Relaxed structures from a DFT study of interstitial N next to interstitial O in SiC (P63mc); 4H polytype, on the C site with 4 Si at 1.88 to 1.90 Å

They can include metastable forms, forms that only their symmetry keeps from distorting, and reference structures, such as a clean host or a free molecule. Many lattices were held, and may come from another functional. Learned potentials proposed many of the starting structures, and made any amorphous part.

A supercell with the defect (80 C, 1 N, 1 O and 80 Si atoms, charge -1), relaxed in r2SCAN:
162
Lattice="-6.1558 10.6622 0 7.6948 -2.6655 -10.0772 -12.3116 -5.3311 0" pbc="T T T"
Si -6.226 -0.085 -10.051
Si -3.076 -0.054 -10.061
Si 1.532 2.658 -10.072
Si 3.058 5.323 -10.074
Si 0.056 -0.068 -10.043
Si -4.762 2.45 -9.928
Si -1.398 2.457 -9.925
C -6.156 -5.33 -8.2
C -3.073 -5.334 -8.202
C -7.709 -2.672 -8.194
C -4.619 -2.662 -8.206
C -1.528 -2.67 -8.199
C 1.549 -2.674 -8.187
C 4.62 -2.666 -8.201
C -9.247 -0.006 -8.183
C -6.193 -0.022 -8.165
C -3.074 -0.013 -8.176
C 0.028 -0.025 -8.151
C 3.078 -0.005 -8.19
C -10.777 2.662 -8.197
C -7.704 2.653 -8.192
C 1.539 2.657 -8.176
C -6.146 5.324 -8.203
C -3.073 5.297 -8.246
C -0.006 5.327 -8.192
C -4.658 2.623 -8.093
C -1.501 2.627 -8.089
Si -4.616 -6.221 -7.569
Si 0.005 -3.562 -7.562
Si -6.161 -3.548 -7.578
Si -3.075 -3.549 -7.582
Si -4.629 -0.884 -7.567
Si 4.613 -0.893 -7.569
Si -9.244 1.775 -7.553
Si 3.079 1.768 -7.551
Si -7.687 4.433 -7.576
Si -4.622 4.429 -7.565
Si -1.532 4.431 -7.56
Si 1.531 4.438 -7.551
Si -3.071 7.095 -7.57
Si -0.002 7.108 -7.559
Si -7.717 -0.903 -7.539
Si -1.53 -0.899 -7.547
Si 1.556 -0.906 -7.534
Si 0.033 1.747 -7.499
Si -6.198 1.75 -7.505
Si -3.08 1.754 -7.521
C -7.709 -6.226 -5.694
C -9.233 -3.557 -5.655
C -6.16 -3.531 -5.702
C -3.077 -3.53 -5.705
C -10.778 -0.888 -5.656
C -4.624 -0.852 -5.693
C -1.537 -0.885 -5.654
C -12.312 1.782 -5.666
C -9.242 1.784 -5.66
C -7.68 4.438 -5.699
C -4.612 4.447 -5.668
C -1.541 4.447 -5.664
C -10.773 4.453 -5.685
C -6.156 7.108 -5.666
C -3.073 7.101 -5.672
C -7.709 -0.888 -5.65
C 1.546 -0.896 -5.645
C -6.181 1.779 -5.631
C -3.078 1.781 -5.642
C 0.016 1.768 -5.622
Si -6.181 -5.316 -5.096
Si -4.619 -2.624 -5.098
Si -9.208 5.349 -5.098
Si -9.227 -5.336 -5.029
Si -10.763 -2.663 -5.02
Si -7.692 -2.665 -5.034
Si -1.542 -2.665 -5.041
Si -12.314 0.01 -5.035
Si -9.24 0.009 -5.028
Si -6.165 0.007 -5.032
Si -3.081 0.007 -5.037
Si 0.007 -0.009 -5.019
Si -13.845 2.673 -5.028
Si -10.777 2.681 -5.027
Si -7.713 2.681 -5.013
Si -4.626 2.669 -5.033
Si -1.534 2.669 -5.031
Si -6.157 5.33 -5.041
Si -3.077 5.332 -5.036
Si -4.612 7.988 -5.036
C -4.616 -2.579 -3.259
C -12.386 5.391 -3.274
C -9.162 5.394 -3.275
C -6.164 0.026 -3.153
C -3.074 0.026 -3.156
C -10.776 2.668 -3.152
C -3.076 5.337 -3.151
C -9.239 -5.328 -3.14
C -10.767 -2.658 -3.138
C -7.698 -2.649 -3.143
C -12.313 0.008 -3.148
C -9.236 0.011 -3.142
C 0.002 0.003 -3.138
C -13.835 2.686 -3.143
C -7.722 2.7 -3.133
C -4.622 2.68 -3.148
C -1.535 2.678 -3.148
C -6.151 5.338 -3.148
C -7.69 8.013 -3.149
C -4.616 7.995 -3.149
Si -10.772 6.274 -2.689
Si -10.769 -4.442 -2.516
Si -7.684 -4.435 -2.535
Si -12.307 -1.767 -2.519
Si -9.226 -1.765 -2.515
Si -6.148 -1.753 -2.544
Si -3.083 -1.755 -2.547
Si -13.85 0.907 -2.521
Si -10.773 0.907 -2.523
Si -7.7 0.921 -2.519
Si -4.62 0.903 -2.525
Si -1.535 0.902 -2.522
Si -15.379 3.549 -2.52
Si -12.26 3.639 -2.464
Si -9.292 3.646 -2.46
Si -6.174 3.559 -2.517
Si -3.079 3.561 -2.521
Si -7.706 6.229 -2.538
Si -4.618 6.219 -2.52
Si -6.155 8.886 -2.517
O -10.776 4.736 -1.686
N -10.761 6.802 -1.033
C -10.767 -4.452 -0.624
C -12.301 -1.78 -0.628
C -9.217 -1.797 -0.624
C -6.176 -1.703 -0.641
C -3.043 -1.684 -0.643
C -13.883 0.835 -0.625
C -10.769 0.855 -0.627
C -7.68 0.866 -0.623
C -4.612 0.903 -0.626
C -1.518 0.916 -0.63
C -12.415 3.396 -0.56
C -9.137 3.41 -0.557
C -15.412 3.534 -0.621
C -6.146 3.548 -0.616
C -3.079 3.542 -0.627
C -13.818 6.186 -0.614
C -7.73 6.195 -0.612
C -4.63 6.212 -0.623
C -6.17 8.874 -0.623
C -10.775 5.501 -0.469
Si -10.764 8.18 -0.065
Si -13.839 -2.655 -0.007
Si -10.763 -2.673 -0.008
Si -7.662 -2.677 -0.012
Si -12.316 -0.01 -0.012
Si -9.22 -0.016 -0.008
Si -6.158 0.023 -0.003
Si -3.053 0.05 -0.009
Si -4.612 2.668 -0.002
Si -15.392 5.313 -0.003
Si -3.099 5.306 -0.004
Si -7.723 7.994 -0.006
Si -6.156 10.657 -0.005
